Relaxed structures: P4/mbm Ta3B2(110) on Pnma NdRhO3(100)

3 cells of Ta3B2(110) on 2 of NdRhO3(100), with [1-11] along [01-1]; the film is strained by +1.2% and −4.5% in the plane and +0.9% along its normal. The learned potential PET-MAD placed the film on the substrate, for up to three pairs of terminations. DFT then relaxed up to 6 Å on each side of the interface, with the rest of the substrate held and the rest of the film rigid, and the same atoms of each slab alone.

The interface (36 B, 32 Nd, 96 O, 32 Rh and 54 Ta atoms), relaxed in r2SCAN+rVV10:
250
Lattice="5.3421 7.7688 0 -5.3421 7.7688 0 0 0 50.4" pbc="T T F"
O 0.737 3.733 7.016
O -0.945 7.872 7.045
O 4.397 7.872 7.045
O 0.737 11.502 7.016
Nd -0.024 5.808 7.705
Nd -0.024 13.577 7.705
O -2.898 9.626 7.797
O 2.444 9.626 7.797
O -2.34 5.692 8.165
O 3.002 5.692 8.165
Rh -2.554 7.741 8.191
Rh 2.789 7.741 8.191
Nd -0.127 1.9 8.273
Rh 2.333 3.689 8.265
Nd -0.127 9.669 8.273
Rh 2.333 11.458 8.265
O -4.361 7.432 9.238
O 0.981 7.432 9.238
O 0.996 4.467 9.477
O 0.995 12.236 9.477
O -1.58 3.406 9.821
O -1.58 11.175 9.821
O -1.701 8.064 9.989
O 3.641 8.064 9.989
O 0.562 1.937 10.703
Nd -2.767 5.853 10.651
Nd 2.575 5.853 10.651
O 0.562 9.706 10.703
Rh -5.317 7.777 11.034
Rh 0.026 7.777 11.034
Rh 0.01 3.849 11.08
Rh 0.01 11.618 11.08
O -0.528 5.813 11.25
O -0.528 13.582 11.25
Nd -2.539 9.73 11.475
Nd 2.803 9.73 11.475
O 1.685 4.293 12.242
O -3.657 7.36 12.242
O 1.685 7.36 12.242
O 1.685 12.062 12.242
O -0.986 3.476 12.87
O -0.986 8.177 12.87
O 4.356 8.177 12.87
O -0.986 11.245 12.87
Nd 0.135 5.827 13.566
Nd 0.135 13.595 13.566
O -3.257 9.711 13.818
O 2.085 9.711 13.818
Rh -2.671 3.884 14.012
Rh 2.671 3.884 14.012
Rh -2.671 7.769 14.012
Rh 2.671 7.769 14.012
O -2.085 5.827 14.206
O 3.257 5.827 14.206
Nd -0.134 1.942 14.458
Nd -0.134 9.711 14.458
O 0.986 4.293 15.153
O -4.356 7.36 15.153
O 0.986 7.36 15.153
O 0.986 12.062 15.153
O -1.685 3.476 15.781
O -1.685 8.177 15.781
O 3.657 8.177 15.781
O -1.685 11.245 15.781
Nd -2.806 5.827 16.477
Nd 2.537 5.827 16.477
O 0.586 1.942 16.729
O 0.586 9.711 16.729
Rh 0 0 16.923
Rh 0 3.884 16.923
Rh 0 7.769 16.923
Rh 0 11.653 16.923
O -0.586 5.827 17.117
O -0.586 13.595 17.117
Nd -2.537 9.711 17.369
Nd 2.806 9.711 17.369
O 1.685 4.293 18.065
O -3.657 7.36 18.065
O 1.685 7.36 18.065
O 1.685 12.062 18.065
O -0.986 3.476 18.693
O -0.986 8.177 18.693
O 4.356 8.177 18.693
O -0.986 11.245 18.693
Nd 0.135 5.827 19.388
Nd 0.135 13.595 19.388
O -3.257 9.711 19.64
O 2.085 9.711 19.64
Rh -2.671 3.884 19.835
Rh 2.671 3.884 19.835
Rh -2.671 7.769 19.835
Rh 2.671 7.769 19.835
O -2.085 5.827 20.029
O 3.257 5.827 20.029
Nd -0.134 1.942 20.281
Nd -0.134 9.711 20.281
O 0.986 4.293 20.976
O -4.356 7.36 20.976
O 0.986 7.36 20.976
O 0.986 12.062 20.976
O -1.685 3.476 21.604
O -1.685 8.177 21.604
O 3.657 8.177 21.604
O -1.685 11.245 21.604
Nd -2.806 5.827 22.3
Nd 2.537 5.827 22.3
O 0.586 1.942 22.552
O 0.586 9.711 22.552
Rh 0 0 22.746
Rh 0 3.884 22.746
Rh 0 7.769 22.746
Rh 0 11.653 22.746
O -0.586 5.827 22.94
O -0.586 13.595 22.94
Nd -2.537 9.711 23.192
Nd 2.806 9.711 23.192
O 1.685 4.293 23.888
O -3.657 7.36 23.888
O 1.685 7.36 23.888
O 1.685 12.062 23.888
O -0.954 3.43 24.484
O -0.965 8.202 24.474
O 4.387 8.163 24.537
O -0.976 11.261 24.527
Nd 0.222 5.848 25.172
Nd 0.089 13.599 25.307
Rh -2.647 3.889 25.588
Rh -2.642 7.72 25.593
O -3.21 9.694 25.643
O 2.041 9.73 25.582
Rh 2.682 3.91 25.726
O -2.017 5.802 25.692
Rh 2.659 7.785 25.682
Nd -0.167 1.959 26.126
O 3.188 5.852 26.132
Nd -0.273 9.704 26.087
O 1.028 4.183 26.858
O -4.198 7.417 26.854
O 1.062 7.614 26.896
O 1.134 11.927 26.856
O -1.562 3.611 27.319
O -1.542 7.942 27.289
O 3.673 8.322 27.336
O -1.657 11.162 27.473
Nd -2.646 5.804 27.938
Nd 1.868 5.877 28.245
Nd 2.229 9.953 28.166
Nd -2.917 9.401 28.326
O 0.2 1.625 29.166
Rh -0.029 3.75 29.214
Rh 4.227 7.584 29.24
O -0.531 5.857 29.268
Rh -0.439 8.1 29.574
O 0.324 10.007 29.609
Rh -0.654 11.79 29.57
O 3.568 5.714 29.754
O -3.326 7.34 29.842
O 2.389 11.876 29.799
O -2.47 10.237 30.551
O 1.441 7.007 30.897
Ta 0.366 0.644 31.057
Ta -1.548 3.2 31.092
Ta -3.328 5.715 31.102
Ta -0.515 5.788 31.32
Ta 1.101 10.857 31.391
Ta -0.652 13.552 31.445
Ta 1.237 3.226 31.479
Ta -2.284 8.345 31.496
Ta 3.002 8.348 31.488
Ta 0.322 8.319 32.28
Ta -1.466 10.945 32.279
Ta 2.081 5.739 32.389
B -0.585 1.887 32.805
B -2.353 4.478 32.839
B -4.16 7.052 32.835
Ta -1.973 6.664 33.741
B -1.37 9.056 33.737
B 0.229 10.217 33.727
B 2.194 3.853 33.77
Ta -0.207 4.09 33.757
B 0.422 6.477 33.794
Ta 4.39 7.445 33.761
B 1.984 7.62 33.796
Ta -3.763 9.26 33.776
Ta 2.602 10.014 33.756
Ta 0.835 12.606 33.761
B -1.546 12.804 33.776
B -0.578 1.88 34.73
B -2.362 4.455 34.722
B -4.129 7.049 34.722
Ta 0.31 8.345 35.335
Ta -1.464 10.926 35.335
Ta 2.102 5.75 35.353
Ta 1.206 3.163 35.969
Ta -0.58 5.753 35.967
Ta -2.357 8.337 35.969
Ta 2.985 8.343 35.971
Ta 1.208 10.929 35.966
Ta -0.567 13.522 35.967
Ta 0.314 0.573 36.614
Ta -1.466 3.162 36.614
Ta -3.247 5.752 36.614
B 2.985 4.456 37.221
B 1.204 7.046 37.221
B -0.576 9.636 37.221
B 0.198 2.425 38.179
Ta 0.826 4.836 38.179
B -1.583 5.015 38.179
Ta 3.364 6.667 38.178
Ta -0.955 7.426 38.179
B -3.363 7.604 38.179
B 3.992 9.079 38.178
Ta 1.583 9.256 38.178
Ta -2.735 10.015 38.179
B 2.212 11.669 38.178
Ta -0.198 11.846 38.178
B 0.431 14.259 38.178
B 2.986 4.457 39.134
B 1.205 7.047 39.134
B -0.576 9.636 39.134
Ta 0.314 0.573 39.731
Ta -1.467 3.163 39.731
Ta -3.247 5.753 39.731
Ta 1.191 3.151 40.382
Ta -0.59 5.741 40.382
Ta -2.371 8.33 40.382
Ta 2.999 8.354 40.38
Ta 1.218 10.943 40.38
Ta -0.563 13.533 40.38
Ta 2.096 5.751 41.059
Ta 0.315 8.34 41.059
Ta -1.465 10.93 41.059
B -0.577 1.866 41.534
B -2.358 4.456 41.534
B -4.138 7.045 41.534
B 2.204 3.897 42.441
B 0.423 6.486 42.441
B 1.987 7.606 42.44
B -1.357 9.076 42.441
B 0.206 10.195 42.44
B -1.575 12.785 42.44
Ta -0.2 4.061 42.637
Ta -1.98 6.651 42.637
Ta 4.39 7.442 42.635
Ta -3.761 9.241 42.637
Ta 2.61 10.031 42.635
Ta 0.829 12.621 42.635
B -0.579 1.868 43.265
B -2.36 4.458 43.265
B -4.141 7.047 43.265

The strained slab of P4/mbm Ta3B2(110) alone (36 B and 54 Ta atoms), relaxed in r2SCAN+rVV10:
90
Lattice="5.3421 7.7688 0 -5.3421 7.7688 0 0 0 25.6" pbc="T T F"
Ta 0.287 0.574 6.699
Ta -1.494 3.163 6.699
Ta -3.274 5.753 6.699
Ta 1.157 3.136 7.109
Ta -0.623 5.726 7.109
Ta -2.404 8.315 7.109
Ta 2.978 8.37 7.109
Ta 1.197 10.959 7.109
Ta -0.583 13.549 7.109
Ta 2.068 5.753 7.927
Ta 0.287 8.342 7.927
Ta -1.494 10.932 7.927
B -0.603 1.868 8.437
B -2.384 4.458 8.437
B -4.165 7.048 8.437
B 2.168 3.879 9.37
Ta -0.225 4.081 9.382
B 0.387 6.468 9.37
Ta -2.006 6.67 9.382
Ta 4.36 7.425 9.382
B 1.967 7.627 9.37
B -1.393 9.058 9.37
Ta -3.786 9.26 9.382
Ta 2.58 10.015 9.382
B 0.187 10.217 9.37
Ta 0.799 12.604 9.382
B -1.594 12.806 9.37
B -0.603 1.869 10.351
B -2.384 4.458 10.351
B -4.165 7.048 10.351
Ta 2.068 5.753 10.953
Ta 0.287 8.342 10.953
Ta -1.494 10.932 10.953
Ta 1.177 3.165 11.585
Ta -0.604 5.755 11.585
Ta -2.385 8.344 11.585
Ta 2.958 8.341 11.585
Ta 1.178 10.93 11.585
Ta -0.603 13.52 11.585
Ta 0.287 0.574 12.233
Ta -1.494 3.163 12.233
Ta -3.275 5.753 12.233
B 2.958 4.458 12.84
B 1.177 7.047 12.84
B -0.604 9.637 12.84
B 0.171 2.426 13.798
Ta 0.799 4.837 13.799
B -1.61 5.016 13.798
Ta 3.336 6.668 13.797
Ta -0.982 7.427 13.799
B -3.391 7.605 13.798
B 3.965 9.081 13.797
Ta 1.556 9.257 13.797
Ta -2.763 10.016 13.799
B 2.184 11.67 13.797
Ta -0.225 11.847 13.797
B 0.403 14.26 13.797
B 2.958 4.458 14.753
B 1.178 7.048 14.753
B -0.603 9.638 14.753
Ta 0.287 0.575 15.35
Ta -1.494 3.164 15.35
Ta -3.275 5.754 15.35
Ta 1.163 3.152 16.001
Ta -0.617 5.742 16.001
Ta -2.398 8.332 16.001
Ta 2.971 8.355 15.999
Ta 1.19 10.944 15.999
Ta -0.59 13.534 15.999
Ta 2.069 5.752 16.678
Ta 0.288 8.342 16.678
Ta -1.493 10.931 16.678
B -0.604 1.867 17.153
B -2.385 4.457 17.153
B -4.166 7.046 17.153
B 2.177 3.898 18.06
B 0.396 6.487 18.06
B 1.959 7.607 18.059
B -1.385 9.077 18.06
B 0.179 10.196 18.059
B -1.602 12.786 18.059
Ta -0.227 4.063 18.256
Ta -2.008 6.652 18.256
Ta 4.363 7.443 18.254
Ta -3.788 9.242 18.256
Ta 2.582 10.033 18.254
Ta 0.801 12.622 18.254
B -0.607 1.869 18.885
B -2.387 4.459 18.885
B -4.168 7.048 18.885

The interface (36 B, 32 Nd, 96 O, 32 Rh and 54 Ta atoms), relaxed in r2SCAN+rVV10:
250
Lattice="5.3421 7.7688 0 -5.3421 7.7688 0 0 0 50.4" pbc="T T F"
O -0.891 3.74 7.017
O -0.89 7.907 7.015
O 4.452 7.907 7.015
O -0.891 11.509 7.017
Nd 0.065 5.823 7.596
Nd 0.065 13.592 7.596
O -3.018 9.705 7.838
O 2.324 9.705 7.838
Rh -2.499 3.796 8.133
Rh -2.496 7.845 8.132
Rh 2.846 7.845 8.132
Rh -2.499 11.565 8.133
O -2.159 5.822 8.17
O 3.183 5.822 8.17
Nd -0.042 1.939 8.274
Nd -0.042 9.708 8.274
O 1.024 4.241 9.207
O -4.315 7.4 9.208
O 1.027 7.4 9.208
O 1.024 12.009 9.207
O -1.698 3.563 9.948
O -1.696 8.093 9.945
O 3.646 8.093 9.945
O -1.698 11.332 9.948
Nd -2.816 5.825 10.556
Nd 2.526 5.825 10.556
O 0.54 1.94 10.675
O 0.54 9.709 10.675
Rh 0.021 3.874 10.975
Rh -5.322 7.773 10.973
Rh 0.02 7.773 10.973
Rh 0.02 11.643 10.975
O -0.53 5.824 11.165
O -0.53 13.593 11.165
Nd -2.574 9.711 11.449
Nd 2.769 9.711 11.449
O 1.685 4.293 12.178
O -3.657 7.36 12.178
O 1.685 7.36 12.178
O 1.685 12.062 12.178
O -0.986 3.476 12.806
O -0.986 8.177 12.806
O 4.356 8.177 12.806
O -0.986 11.245 12.806
Nd 0.135 5.827 13.502
Nd 0.135 13.595 13.502
O -3.257 9.711 13.754
O 2.085 9.711 13.754
Rh -2.671 3.884 13.948
Rh 2.671 3.884 13.948
Rh -2.671 7.769 13.948
Rh 2.671 7.769 13.948
O -2.085 5.827 14.142
O 3.257 5.827 14.142
Nd -0.134 1.942 14.394
Nd -0.134 9.711 14.394
O 0.986 4.293 15.09
O -4.356 7.36 15.09
O 0.986 7.36 15.09
O 0.986 12.062 15.09
O -1.685 3.476 15.718
O -1.685 8.177 15.718
O 3.657 8.177 15.718
O -1.685 11.245 15.718
Nd -2.806 5.827 16.413
Nd 2.537 5.827 16.413
O 0.586 1.942 16.665
O 0.586 9.711 16.665
Rh 0 0 16.86
Rh 0 3.884 16.86
Rh 0 7.769 16.86
Rh 0 11.653 16.86
O -0.586 5.827 17.054
O -0.586 13.595 17.054
Nd -2.537 9.711 17.306
Nd 2.806 9.711 17.306
O 1.685 4.293 18.001
O -3.657 7.36 18.001
O 1.685 7.36 18.001
O 1.685 12.062 18.001
O -0.986 3.476 18.629
O -0.986 8.177 18.629
O 4.356 8.177 18.629
O -0.986 11.245 18.629
Nd 0.135 5.827 19.325
Nd 0.135 13.595 19.325
O -3.257 9.711 19.577
O 2.085 9.711 19.577
Rh -2.671 3.884 19.771
Rh 2.671 3.884 19.771
Rh -2.671 7.769 19.771
Rh 2.671 7.769 19.771
O -2.085 5.827 19.965
O 3.257 5.827 19.965
Nd -0.134 1.942 20.217
Nd -0.134 9.711 20.217
O 0.986 4.293 20.913
O -4.356 7.36 20.913
O 0.986 7.36 20.913
O 0.986 12.062 20.913
O -1.685 3.476 21.541
O -1.685 8.177 21.541
O 3.657 8.177 21.541
O -1.685 11.245 21.541
Nd -2.806 5.827 22.236
Nd 2.537 5.827 22.236
O 0.586 1.942 22.488
O 0.586 9.711 22.488
Rh 0 0 22.682
Rh 0 3.884 22.682
Rh 0 7.769 22.682
Rh 0 11.653 22.682
O -0.586 5.827 22.877
O -0.586 13.595 22.877
Nd -2.537 9.711 23.128
Nd 2.806 9.711 23.128
O 1.685 4.293 23.824
O -3.657 7.36 23.824
O 1.685 7.36 23.824
O 1.685 12.062 23.824
O 4.365 8.235 24.419
O -0.976 11.193 24.406
O -0.97 3.499 24.47
O -0.968 8.158 24.457
Nd 0.225 13.566 25.109
Nd 0.106 5.829 25.253
Rh 2.687 7.729 25.54
Rh -2.656 11.663 25.529
O 3.328 5.816 25.639
Rh -2.672 7.74 25.619
O -3.272 9.711 25.561
O 2.053 9.67 25.57
Rh 2.63 11.64 25.623
O -2.146 5.799 25.984
Nd -0.258 9.702 26.032
Nd -0.24 1.986 26.065
O -4.337 7.46 26.723
O 1.127 4.204 26.786
O 1.152 7.439 26.822
O 1.022 11.855 26.798
O -1.561 11.357 27.232
O -1.776 3.376 27.336
O 3.728 8.042 27.349
O -1.635 8.173 27.363
Nd 2.77 5.735 27.896
Nd -3.334 5.809 28.132
Nd 2.196 9.435 28.212
Nd -3.02 9.84 28.177
Rh 5.151 7.984 28.886
O 0.119 2.324 28.981
O -0.324 13.677 29.216
Rh -1.089 3.998 29.274
O -3.637 7.822 29.518
Rh -0.765 10.863 29.607
O 2.514 4.095 29.718
O 0.428 9.213 29.744
O 2.354 7.212 29.82
Rh -0.84 7.589 29.786
O -1.918 5.775 29.985
O 1.407 11.955 30.866
Ta 0.395 2.864 31.002
Ta 3.887 8.097 31.048
Ta 2.17 5.559 31.111
Ta -0.41 13.279 31.274
Ta -0.534 5.545 31.439
Ta -4.002 8.093 31.384
Ta 1.195 8.183 31.429
Ta -2.295 10.696 31.53
Ta 3.057 10.719 31.481
Ta -3.188 5.559 32.307
Ta -1.413 8.151 32.325
Ta 0.352 10.735 32.277
B -0.521 1.646 32.793
B 1.245 4.233 32.807
B 3.043 6.84 32.827
Ta -0.904 3.866 33.736
B -1.502 6.273 33.749
B 0.285 8.855 33.736
Ta 2.656 9.059 33.745
Ta -1.921 12.401 33.731
B 0.48 12.588 33.748
Ta -0.151 14.979 33.733
Ta 0.885 6.462 33.761
B -3.109 7.432 33.756
Ta -3.725 9.812 33.777
B -1.34 10.02 33.763
B 2.028 11.463 33.761
B -0.53 1.655 34.716
B 1.262 4.25 34.715
B 3.043 6.846 34.71
Ta -3.189 5.548 35.321
Ta -1.416 8.14 35.337
Ta 0.363 10.729 35.32
Ta -0.526 13.317 35.948
Ta -0.519 5.545 35.954
Ta -4.091 8.132 35.956
Ta 1.26 8.142 35.957
Ta -2.306 10.731 35.961
Ta 3.037 10.729 35.953
Ta 0.366 2.958 36.602
Ta 2.147 5.548 36.602
Ta 3.927 8.138 36.602
B -2.305 6.842 37.209
B -0.524 9.432 37.209
B 1.257 12.021 37.209
B 0.25 1.107 38.166
B -1.298 2.221 38.167
B 2.03 3.696 38.166
Ta -1.926 4.632 38.167
B 0.482 4.811 38.167
B 3.811 6.286 38.166
Ta -0.146 7.222 38.167
B 2.263 7.4 38.167
Ta -2.684 9.052 38.166
Ta 1.635 9.811 38.167
Ta -0.903 11.642 38.166
Ta 0.878 14.232 38.166
B -2.305 6.843 39.122
B -0.525 9.432 39.122
B 1.256 12.022 39.122
Ta 0.366 2.959 39.719
Ta 2.147 5.549 39.719
Ta 3.928 8.138 39.719
Ta -0.51 5.537 40.37
Ta -4.099 8.15 40.368
Ta 1.27 8.127 40.37
Ta -2.318 10.739 40.368
Ta 3.051 10.716 40.37
Ta -0.537 13.329 40.368
Ta -3.196 5.547 41.047
Ta -1.416 8.136 41.047
Ta 0.365 10.726 41.047
B -0.523 1.662 41.522
B 1.257 4.252 41.522
B 3.038 6.841 41.522
B -1.524 6.282 42.429
B -3.087 7.401 42.428
B 0.257 8.872 42.429
B -1.306 9.991 42.428
B 2.038 11.461 42.429
B 0.474 12.581 42.428
Ta -0.901 3.857 42.625
Ta 0.88 6.447 42.625
Ta 2.661 9.037 42.625
Ta -3.71 9.828 42.623
Ta -1.929 12.417 42.623
Ta -0.148 15.007 42.623
B -0.521 1.664 43.253
B 1.26 4.254 43.253
B 3.04 6.843 43.253

The interface (36 B, 32 Nd, 96 O, 32 Rh and 54 Ta atoms), relaxed in r2SCAN+rVV10:
250
Lattice="5.3421 7.7688 0 -5.3421 7.7688 0 0 0 50.4" pbc="T T F"
O 0.737 3.733 6.607
O -0.945 7.872 6.636
O 4.397 7.872 6.636
O 0.737 11.502 6.607
Nd -0.024 5.808 7.296
Nd -0.024 13.577 7.296
O -2.898 9.626 7.388
O 2.444 9.626 7.388
O -2.34 5.692 7.756
O 3.002 5.692 7.756
Rh -2.554 7.741 7.782
Rh 2.789 7.741 7.782
Nd -0.127 1.9 7.864
Rh 2.333 3.689 7.856
Nd -0.127 9.669 7.864
Rh 2.333 11.458 7.856
O -4.361 7.432 8.829
O 0.981 7.432 8.829
O 0.996 4.467 9.068
O 0.995 12.236 9.068
O -1.58 3.406 9.412
O -1.58 11.175 9.412
O -1.701 8.064 9.58
O 3.641 8.064 9.58
Nd -2.767 5.853 10.242
Nd 2.575 5.853 10.242
O 0.562 1.937 10.294
O 0.562 9.706 10.294
Rh -5.317 7.777 10.625
Rh 0.026 7.777 10.625
Rh 0.01 3.849 10.671
Rh 0.01 11.618 10.671
O -0.528 5.813 10.841
O -0.528 13.582 10.841
Nd -2.539 9.73 11.066
Nd 2.803 9.73 11.066
O 1.685 4.293 11.833
O -3.657 7.36 11.833
O 1.685 7.36 11.833
O 1.685 12.062 11.833
O -0.986 3.476 12.461
O -0.986 8.177 12.461
O 4.356 8.177 12.461
O -0.986 11.245 12.461
Nd 0.135 5.827 13.157
Nd 0.135 13.595 13.157
O -3.257 9.711 13.409
O 2.085 9.711 13.409
Rh -2.671 3.884 13.603
Rh 2.671 3.884 13.603
Rh -2.671 7.769 13.603
Rh 2.671 7.769 13.603
O -2.085 5.827 13.797
O 3.257 5.827 13.797
Nd -0.134 1.942 14.049
Nd -0.134 9.711 14.049
O 0.986 4.293 14.745
O -4.356 7.36 14.745
O 0.986 7.36 14.745
O 0.986 12.062 14.745
O -1.685 3.476 15.372
O -1.685 8.177 15.372
O 3.657 8.177 15.372
O -1.685 11.245 15.372
Nd -2.806 5.827 16.068
Nd 2.537 5.827 16.068
O 0.586 1.942 16.32
O 0.586 9.711 16.32
Rh 0 0 16.514
Rh 0 3.884 16.514
Rh 0 7.769 16.514
Rh 0 11.653 16.514
O -0.586 5.827 16.708
O -0.586 13.595 16.708
Nd -2.537 9.711 16.96
Nd 2.806 9.711 16.96
O 1.685 4.293 17.656
O -3.657 7.36 17.656
O 1.685 7.36 17.656
O 1.685 12.062 17.656
O -0.986 3.476 18.284
O -0.986 8.177 18.284
O 4.356 8.177 18.284
O -0.986 11.245 18.284
Nd 0.135 5.827 18.98
Nd 0.135 13.595 18.98
O -3.257 9.711 19.231
O 2.085 9.711 19.231
Rh -2.671 3.884 19.426
Rh 2.671 3.884 19.426
Rh -2.671 7.769 19.426
Rh 2.671 7.769 19.426
O -2.085 5.827 19.62
O 3.257 5.827 19.62
Nd -0.134 1.942 19.872
Nd -0.134 9.711 19.872
O 0.986 4.293 20.567
O -4.356 7.36 20.567
O 0.986 7.36 20.567
O 0.986 12.062 20.567
O -1.685 3.476 21.195
O -1.685 8.177 21.195
O 3.657 8.177 21.195
O -1.685 11.245 21.195
Nd -2.806 5.827 21.891
Nd 2.537 5.827 21.891
O 0.586 1.942 22.143
O 0.586 9.711 22.143
Rh 0 0 22.337
Rh 0 3.884 22.337
Rh 0 7.769 22.337
Rh 0 11.653 22.337
O -0.586 5.827 22.531
O -0.586 13.595 22.531
Nd -2.537 9.711 22.783
Nd 2.806 9.711 22.783
O 1.685 4.293 23.479
O -3.657 7.36 23.479
O 1.685 7.36 23.479
O 1.685 12.062 23.479
O -0.944 3.408 24.117
O 4.371 8.128 24.119
O -0.96 8.244 24.096
O -1.007 11.255 24.128
Nd 0.241 5.79 24.791
Nd 0.142 13.631 24.836
O 2.057 9.661 25.033
O -2.027 5.77 25.221
Rh -2.629 7.722 25.212
Rh 2.651 11.585 25.171
Rh 2.671 3.908 25.323
Rh 2.657 7.721 25.262
O -3.249 9.689 25.334
O 3.262 5.814 25.545
Nd -0.089 9.813 25.748
Nd -0.235 1.826 25.762
O 1.014 12.042 26.336
O 1.063 7.306 26.41
O -4.192 7.37 26.513
O 1.091 4.358 26.623
O -1.763 3.353 26.863
O -1.586 8.031 26.967
O 3.637 7.973 27.039
O -1.653 11.41 27.055
Nd -2.587 5.632 27.427
Nd 2.558 5.89 27.843
Nd -2.9 9.656 27.901
O 0.752 9.857 28.102
O 0.221 2.083 28.171
Rh 0.071 7.939 28.251
Rh -0.016 4.101 28.37
Nd 3.281 9.552 28.638
Rh 0.378 11.867 28.565
O -0.493 6.084 28.77
Rh 0.328 14.368 28.89
O -1.755 4.05 29.46
O 1.588 8.12 29.552
O -1.595 10.607 29.818
O -2.903 8.201 29.905
Ta 0.321 9.632 30.148
Ta -1.311 6.989 30.323
O 2.853 5.627 30.397
Ta 2 12.291 30.351
Ta -0.955 12.378 30.985
Ta -4.253 7.131 31.155
Ta -2.513 9.681 31.329
B -1.644 3.258 31.947
B 0.044 5.868 31.924
B 1.883 8.487 31.874
Ta 2.271 6.259 32.277
Ta 0.473 3.669 32.611
Ta -0.261 8.084 32.649
Ta 4.037 8.83 32.613
Ta 1.544 10.633 32.587
B 0.857 13.048 32.574
Ta -2.055 5.475 32.686
B -4.21 8.954 32.727
B -0.874 10.468 32.699
B -2.409 11.531 32.715
B -0.641 14.173 32.663
B -2.657 7.854 32.767
B -1.672 3.266 33.712
B 0.117 5.867 33.671
B 1.896 8.457 33.676
Ta -4.343 7.114 34.247
Ta -0.765 12.32 34.203
Ta -2.545 9.724 34.275
Ta 0.121 1.95 34.839
Ta 1.914 4.566 34.808
Ta 3.661 7.121 34.802
Ta -1.658 7.137 34.873
Ta 0.132 9.736 34.859
Ta 1.894 12.309 34.859
Ta -0.755 4.54 35.506
Ta 1.02 7.136 35.512
Ta 2.801 9.719 35.506
B -3.45 8.427 36.117
B -1.66 11.03 36.107
B 0.109 13.609 36.099
B -0.884 2.691 37.066
Ta 1.525 2.869 37.066
B -2.432 3.805 37.065
B 0.897 5.28 37.066
Ta 3.306 5.459 37.066
Ta -3.06 6.218 37.065
B -0.651 6.395 37.065
B 2.678 7.87 37.066
Ta 5.087 8.048 37.066
Ta -1.279 8.807 37.065
B 1.13 8.984 37.065
Ta 0.502 11.397 37.065
B -3.438 8.427 38.024
B -1.658 11.017 38.024
B 0.123 13.607 38.024
Ta -0.757 4.538 38.61
Ta 1.024 7.128 38.61
Ta 2.804 9.717 38.61
Ta -1.66 7.135 39.239
Ta 0.121 9.724 39.239
Ta 1.902 12.314 39.239
Ta 0.12 1.957 39.309
Ta 1.901 4.546 39.309
Ta 3.681 7.136 39.309
Ta -4.323 7.125 39.889
Ta -2.542 9.714 39.889
Ta -0.762 12.304 39.889
B -1.64 3.245 40.439
B 0.141 5.834 40.439
B 1.922 8.424 40.439
Ta -2.048 5.476 41.423
B -2.648 7.846 41.45
Ta -0.268 8.065 41.423
B -4.218 8.985 41.436
B -0.867 10.436 41.45
Ta 1.513 10.655 41.423
B -2.437 11.575 41.436
B 0.913 13.026 41.45
B -0.657 14.164 41.436
Ta 0.45 3.684 41.554
Ta 2.231 6.273 41.554
Ta 4.012 8.863 41.554
B -1.716 3.304 42.217
B 0.064 5.894 42.217
B 1.845 8.483 42.217
Ta -4.278 7.08 42.875
Ta -2.497 9.67 42.875
Ta -0.716 12.259 42.875
Ta -1.603 7.108 43.575
Ta 0.178 9.698 43.575
Ta 1.958 12.288 43.575

The strained slab of P4/mbm Ta3B2(110) alone (36 B and 54 Ta atoms), relaxed in r2SCAN+rVV10:
90
Lattice="5.3421 7.7688 0 -5.3421 7.7688 0 0 0 26.88" pbc="T T F"
Ta -1.709 7.021 6.869
Ta 0.072 9.611 6.869
Ta 1.853 12.2 6.869
Ta -4.292 6.925 7.572
Ta -2.511 9.514 7.572
Ta -0.731 12.104 7.572
B -1.725 3.157 8.28
B 0.056 5.747 8.28
B 1.837 8.336 8.28
Ta 0.434 3.545 8.966
Ta 2.214 6.134 8.966
B -2.68 7.707 9.021
Ta 3.995 8.724 8.966
B -4.223 8.827 9.006
B -0.899 10.296 9.021
B -2.442 11.417 9.006
B 0.882 12.886 9.021
B -0.662 14.006 9.006
Ta -2.062 5.325 9.056
Ta -0.281 7.914 9.056
Ta 1.5 10.504 9.056
B -1.678 3.115 10.062
B 0.102 5.705 10.062
B 1.883 8.294 10.062
Ta -4.347 6.983 10.594
Ta -2.567 9.573 10.593
Ta -0.786 12.162 10.593
Ta 0.106 1.807 11.194
Ta 1.886 4.397 11.194
Ta -1.678 6.993 11.249
Ta 3.667 6.986 11.194
Ta 0.102 9.582 11.249
Ta 1.883 12.172 11.249
Ta -0.773 4.394 11.885
Ta 1.007 6.984 11.885
Ta 2.788 9.573 11.885
B -3.464 8.289 12.479
B -1.684 10.879 12.479
B 0.097 13.468 12.479
B -0.9 2.546 13.438
Ta 1.508 2.724 13.438
B -2.448 3.66 13.437
B 0.88 5.135 13.438
Ta 3.289 5.314 13.438
Ta -3.077 6.073 13.437
B -0.667 6.25 13.437
B 2.661 7.725 13.438
Ta 5.07 7.904 13.438
Ta -1.296 8.662 13.437
B 1.113 8.839 13.437
Ta 0.485 11.252 13.437
B -3.455 8.282 14.397
B -1.675 10.872 14.397
B 0.106 13.462 14.397
Ta -0.774 4.393 14.983
Ta 1.007 6.983 14.983
Ta 2.788 9.573 14.983
Ta -1.676 6.99 15.611
Ta 0.104 9.579 15.611
Ta 1.885 12.169 15.611
Ta 0.103 1.812 15.681
Ta 1.884 4.402 15.681
Ta 3.664 6.991 15.681
Ta -4.34 6.98 16.261
Ta -2.559 9.57 16.261
Ta -0.778 12.159 16.261
B -1.656 3.1 16.811
B 0.125 5.689 16.811
B 1.905 8.279 16.811
Ta -2.065 5.331 17.795
B -2.665 7.702 17.822
Ta -0.284 7.92 17.795
B -4.235 8.84 17.809
B -0.884 10.291 17.822
Ta 1.496 10.51 17.795
B -2.454 11.43 17.809
B 0.897 12.881 17.822
B -0.673 14.02 17.809
Ta 0.434 3.539 17.926
Ta 2.214 6.128 17.926
Ta 3.995 8.718 17.926
B -1.733 3.159 18.59
B 0.048 5.749 18.59
B 1.828 8.339 18.59
Ta -4.294 6.935 19.247
Ta -2.514 9.525 19.247
Ta -0.733 12.115 19.247
Ta -1.62 6.964 19.948
Ta 0.161 9.553 19.948
Ta 1.942 12.143 19.948
